Relaxed structures: amorphous Co78B12C10

A learned potential made each cell by melting and quenching, and DFT then relaxed it at 0 K.

A cell of the glass, with its volume free (12 B, 10 C and 78 Co atoms), relaxed in r2SCAN:
100
Lattice="9.8768 0 0 0 9.8768 0 0 0 9.8768" pbc="T T T"
Co 3.237 4.913 0.103
Co 0.547 4.971 0.089
Co 7.742 6.362 0.196
B 4.701 8.548 0.204
Co 3.633 2.274 0.35
Co 2.501 7.169 0.403
Co 2.898 9.513 0.373
B 1.827 3.361 0.54
Co 8.253 3.818 0.581
Co 5.159 6.432 0.598
Co 1.273 1.196 0.914
Co 8.639 1.267 0.873
Co 0.281 7.245 1.01
B 0.128 9.462 1.003
Co 6.175 2.375 1.239
Co 4.929 0.369 1.347
Co 6.526 8.278 1.449
C 3.586 6.169 1.745
Co 0.183 3.157 1.781
Co 6.577 4.676 1.881
Co 1.822 5.211 1.998
B 3.007 0.759 2.131
C 7.254 6.558 2.081
Co 4.053 8.137 2.136
Co 4.26 4.28 2.159
Co 8.889 5.429 2.215
B 4.285 2.109 2.306
Co 1.645 8.869 2.338
Co 8.766 8.528 2.359
Co 2.319 2.763 2.462
Co 6.943 0.493 2.797
Co 8.038 2.811 2.821
Co 9.585 0.841 3.037
Co 5.531 6.417 3.046
B 0.503 4.471 3.221
Co 0.528 6.718 3.447
Co 5.742 2.704 3.607
Co 3.066 6.521 3.6
Co 4.5 0.479 3.672
Co 7.83 6.916 3.932
Co 2.023 0.887 4.036
Co 5.772 8.423 4.142
Co 7.047 4.559 4.227
Co 3.52 2.878 4.314
Co 0.482 2.748 4.357
Co 3.092 8.623 4.429
Co 0.68 8.923 4.446
Co 2.02 4.698 4.511
Co 4.646 4.834 4.549
Co 8.192 9.28 4.587
Co 9.244 4.815 4.774
Co 7.46 1.766 4.916
C 9.374 7.524 4.985
B 6.283 0.154 5.307
Co 6.159 6.268 5.572
Co 4.862 1.608 5.668
Co 1.347 6.981 5.693
Co 0.123 0.942 5.753
Co 3.804 6.812 5.895
Co 2.345 2.123 6.179
Co 6.07 3.536 6.211
B 7.71 4.717 6.282
Co 8.549 6.499 6.318
Co 4.581 9.202 6.301
B 8.142 0.338 6.404
Co 3.435 4.423 6.446
Co 0.848 4.198 6.49
Co 6.881 8.402 6.461
Co 2.065 9.433 6.475
Co 8.554 2.783 6.629
Co 9.493 8.623 6.781
C 3.553 0.808 7.03
C 5.249 7.522 7.041
Co 6.51 0.996 7.288
B 0.646 2.249 7.264
C 1.408 7.825 7.51
Co 4.384 2.524 7.805
Co 6.724 5.878 7.844
Co 2.173 6.081 7.788
B 7.654 9.301 8.026
Co 8.721 4.666 8.06
C 0.651 5.081 8.131
B 8.017 7.486 8.071
Co 9.135 0.819 8.176
Co 4.485 6.097 8.163
Co 3.358 8.184 8.208
C 3.922 4.294 8.31
Co 2.092 1.19 8.45
Co 2.108 3.564 8.394
Co 0.006 6.864 8.488
Co 4.535 0.338 8.704
Co 7.308 2.647 8.732
Co 6.05 8.056 8.747
Co 1 9.018 8.971
Co 0.047 2.67 9.215
C 7.166 4.692 9.188
C 5.525 1.965 9.265
Co 5.449 4.052 9.445
Co 6.756 0.398 9.714
Co 8.54 8.684 9.723

A cell of the glass, with its volume free (12 B, 10 C and 78 Co atoms), relaxed in r2SCAN:
100
Lattice="9.8976 0 0 0 9.8976 0 0 0 9.8976" pbc="T T T"
Co 0.923 0.652 0.358
Co 7.872 1.445 0.42
Co 3.234 4.935 0.415
Co 8.741 4.192 0.658
B 7.637 5.9 0.675
Co 6.17 9.325 0.686
Co 6.43 3.405 0.845
Co 5.613 5.669 1.025
Co 2.145 7.397 1.145
Co 9.63 6.612 1.202
C 2.323 3.579 1.431
C 3.773 6.378 1.366
C 2.138 9.323 1.464
Co 0.546 2.822 1.559
Co 4.116 2.825 1.59
Co 4.009 0.217 1.907
Co 7.405 7.578 1.88
Co 0.294 8.936 1.94
B 9.605 1.052 1.995
Co 6.016 1.396 2.007
Co 1.488 5.206 2.029
Co 4.667 7.834 2.03
Co 8.036 0.006 2.629
Co 1.857 1.028 2.581
Co 8.095 2.595 2.583
Co 7.417 5.137 2.616
C 9.045 7.794 2.835
B 6.152 9.175 2.758
Co 3.897 5.133 2.867
Co 5.654 3.479 3.234
Co 2.237 3.265 3.321
Co 9.626 4.428 3.287
Co 2.419 8.711 3.32
Co 0.829 6.912 3.412
Co 6.046 7.088 3.767
Co 3.981 1.7 3.886
Co 0.135 1.981 3.95
Co 4.701 9.311 4.093
Co 6.377 1.246 4.22
Co 3.674 7.008 4.225
Co 8.488 6.846 4.386
Co 9.614 9.096 4.38
B 3.937 3.798 4.527
C 7.104 5.565 4.479
Co 7.502 3.639 4.642
Co 2.144 5.257 4.662
Co 7.12 8.938 4.821
B 0.994 3.579 4.922
Co 1.976 0.385 4.991
Co 5.301 5.251 5.085
B 3.295 8.665 5.43
C 0.23 0.751 5.533
Co 8.285 1.176 5.502
Co 9.455 4.783 5.54
Co 1.544 7.734 5.468
Co 2.66 2.657 5.677
Co 5.35 2.702 5.801
C 8.601 8.126 5.809
Co 5.257 8.016 6.057
Co 4.033 0.526 6.193
Co 0.277 2.452 6.422
Co 7.398 5.653 6.412
Co 3.33 6.582 6.485
Co 6.307 0.536 6.597
Co 3.908 4.382 6.718
Co 7.837 3.171 6.82
Co 9.583 6.782 6.774
Co 9.882 9.247 6.843
Co 1.501 4.712 6.92
B 5.949 4.235 7.089
C 1.195 7.735 7.369
Co 7.455 8.355 7.379
Co 2.85 8.636 7.45
Co 5.454 6.279 7.626
Co 3.816 2.268 7.789
B 1.715 2.891 7.821
Co 1.754 0.897 7.896
Co 8.35 1.002 7.914
Co 9.283 4.575 7.942
C 3.687 0.413 8.131
Co 6.294 2.316 8.272
B 3.641 5.617 8.326
Co 5.158 8.979 8.264
B 2.813 4.066 8.469
C 0.013 0.281 8.61
Co 1.811 6.432 8.604
B 6.781 0.174 8.755
Co 7.064 4.842 8.81
Co 0.062 2.413 8.988
B 8.046 3.014 8.989
Co 4.879 4.056 8.973
Co 8.776 6.622 8.978
Co 0.788 8.44 9.139
Co 6.566 7.326 9.44
Co 4.08 7.209 9.503
Co 0.996 4.498 9.61
Co 4.883 1.246 9.705
Co 8.497 9.08 9.745
Co 3.101 9.427 9.74
Co 2.486 2.434 9.815

A cell of the glass, with its volume free (12 B, 10 C and 78 Co atoms), relaxed in r2SCAN:
100
Lattice="9.8754 0 0 0 9.8754 0 0 0 9.8754" pbc="T T T"
Co 9.849 2.75 0.02
Co 8.66 4.824 0.037
Co 7.485 2.783 0.056
B 1.681 6.886 0.17
Co 1.098 4.949 0.337
Co 9.548 7.111 0.382
Co 8.439 0.683 0.65
Co 5.812 6.779 0.631
C 9.643 9.041 0.585
C 7.71 6.362 0.669
Co 5.599 9.838 0.686
Co 2.14 2.512 0.798
Co 7.559 8.364 0.755
Co 3.264 0.471 0.902
B 5 4.954 0.891
Co 3.266 6.101 1.234
Co 1.607 8.608 1.153
Co 6.886 4.578 1.556
C 4.355 1.845 1.766
C 5.934 8.334 1.778
C 0.545 2.981 1.899
Co 6.239 2.132 2.05
Co 0.779 0.943 2.204
Co 4.001 8.132 2.163
Co 8.592 2.389 2.333
Co 4.406 3.734 2.316
Co 2.016 4.234 2.332
Co 1.005 6.444 2.25
Co 9.398 8.653 2.541
Co 9.32 4.641 2.59
Co 7.913 6.667 2.558
Co 7.23 0.038 2.668
B 2.641 9.694 2.805
Co 5.377 5.868 2.913
Co 4.724 0.384 3.002
Co 2.876 1.907 3.029
Co 1.784 8.118 3.627
Co 5.973 8.105 3.597
Co 3.086 6.103 3.693
Co 6.941 3.953 3.806
B 7.169 1.779 3.892
Co 0.695 2.888 3.878
B 1.082 5.045 3.879
Co 9.058 0.72 4.201
Co 9.598 6.583 4.279
Co 5.206 2.403 4.415
B 8.608 2.733 4.376
Co 2.97 3.816 4.462
Co 1.594 0.568 4.586
Co 8.025 8.478 4.598
Co 3.832 8.613 4.636
B 0.216 8.694 4.624
B 4.861 6.798 4.657
Co 7.05 6.17 4.796
Co 6.134 0.27 4.956
Co 5.028 4.748 5.102
Co 8.779 4.483 5.274
B 2.02 8.877 5.681
Co 3.911 0.823 5.84
C 4.044 2.898 5.804
Co 1.099 4.697 5.803
Co 7.439 2.215 5.974
Co 3.381 6.342 6.044
Co 5.829 7.912 6.031
Co 9.859 2.123 6.066
Co 1.061 7.247 6.097
Co 2.204 2.562 6.29
Co 9.758 9.458 6.413
Co 8.525 7.312 6.582
Co 6.836 4.562 6.72
C 5.259 9.539 6.737
C 6.781 6.49 6.803
Co 7.449 9.688 6.773
C 1.792 5.782 7.081
Co 1.853 0.424 7.163
Co 3.74 4.258 7.221
Co 3.438 8.39 7.155
Co 5.233 2.463 7.287
Co 8.975 3.765 7.746
Co 5.125 6.285 7.745
B 7.081 2.835 7.934
Co 8.826 1.375 8.048
B 0.855 2.099 8.038
Co 1.522 3.997 8.123
Co 0.136 6.009 8.093
Co 4.487 0.34 8.325
Co 1.273 8.184 8.452
Co 6.107 8.438 8.458
Co 2.902 2.002 8.573
Co 2.782 6.161 8.56
Co 7.552 6.443 8.595
Co 8.777 8.845 8.592
Co 6.713 0.907 8.735
B 2.64 9.641 8.929
Co 5.949 4.333 8.955
Co 0.868 0.539 9.506
C 4.504 5.82 9.464
Co 3.47 4.115 9.635
Co 3.782 8.097 9.571
Co 4.958 2.276 9.867

A cell of the glass, with its volume free (12 B, 10 C and 78 Co atoms), relaxed in r2SCAN:
100
Lattice="9.8944 0 0 0 9.8944 0 0 0 9.8944" pbc="T T T"
Co 4.424 7.859 0.04
Co 4.282 2.581 0.27
Co 1.853 2.915 0.274
Co 8.532 6.024 0.28
B 5.607 4.049 0.505
Co 3.574 4.832 0.463
Co 5.226 0.27 0.631
Co 2.026 8.673 0.675
Co 2.879 0.896 1.128
Co 9.454 8.313 1.078
Co 6.78 7.778 1.178
Co 6.406 2.244 1.325
Co 1.318 5.24 1.252
C 1.09 7.149 1.323
C 0.727 0.021 1.396
Co 8.506 3.03 1.489
Co 8.719 0.699 1.683
B 0.565 3.517 1.928
Co 6.929 5.155 1.888
Co 4.847 6.319 1.933
Co 4.062 8.871 2.143
B 4.542 1.656 2.159
B 8.353 6.824 2.181
Co 0.915 1.599 2.415
Co 2.766 3.025 2.41
Co 4.903 3.849 2.431
Co 2.647 6.976 2.36
B 3.147 5.075 2.647
Co 6.392 0.484 2.914
Co 9.025 4.848 2.901
Co 1.296 9.076 3.049
Co 0.311 6.923 3.156
Co 8.27 8.74 3.229
C 8.227 0.821 3.5
Co 3.041 0.858 3.519
Co 6.873 3.209 3.506
Co 5.724 7.824 3.542
Co 1.31 4.461 3.656
C 4.725 9.835 3.73
Co 9.195 2.6 3.761
Co 5.736 5.344 4.1
Co 7.815 6.55 4.105
Co 4.956 1.942 4.355
Co 3.432 8.506 4.373
Co 3.559 4.005 4.467
Co 2.457 6.335 4.625
Co 9.699 0.381 4.665
C 7.146 8.304 4.682
C 1.746 0.153 4.758
B 4.467 6.834 4.829
Co 1.596 2.229 4.967
Co 7.371 1.485 5.146
B 0.048 3.953 5.141
Co 7.959 4.34 5.221
Co 0.04 6.025 5.33
Co 5.751 9.504 5.291
Co 1.211 8.373 5.496
Co 5.642 3.74 5.787
Co 8.611 8.322 5.865
Co 3.262 0.432 6.049
Co 6.204 7.125 5.962
Co 1.765 4.434 6.097
B 8.083 6.186 6.128
Co 9.347 2.325 6.191
Co 4.082 5.453 6.282
B 8.877 0.399 6.576
Co 3.429 2.889 6.603
Co 3.932 7.89 6.62
Co 5.326 1.617 6.752
Co 1.026 0.583 6.909
Co 1.787 6.607 6.999
C 5.796 8.694 6.969
Co 7.317 2.949 7.21
Co 9.394 4.47 7.244
C 0.535 8.016 7.258
Co 7.121 0.141 7.384
Co 7.007 5.259 7.442
Co 1.234 2.712 7.745
B 5.303 6.154 7.745
Co 8.966 6.822 7.79
Co 2.259 8.786 8.148
Co 4.753 9.61 8.181
Co 5.007 4.043 8.261
Co 9.368 9.157 8.306
Co 6.557 7.749 8.384
Co 3.024 1.274 8.5
Co 8.804 1.732 8.565
B 3.132 3.355 8.622
Co 1.706 4.84 8.603
Co 3.5 6.304 8.566
C 9.783 5.445 8.834
Co 6.182 1.776 8.919
Co 0.928 7.018 9.303
Co 7.346 3.837 9.423
B 8.225 7.901 9.436
Co 0.845 0.8 9.549
Co 9.701 3.741 9.632
C 3.479 9.554 9.642
Co 5.913 5.899 9.701
Co 7.465 9.825 9.829
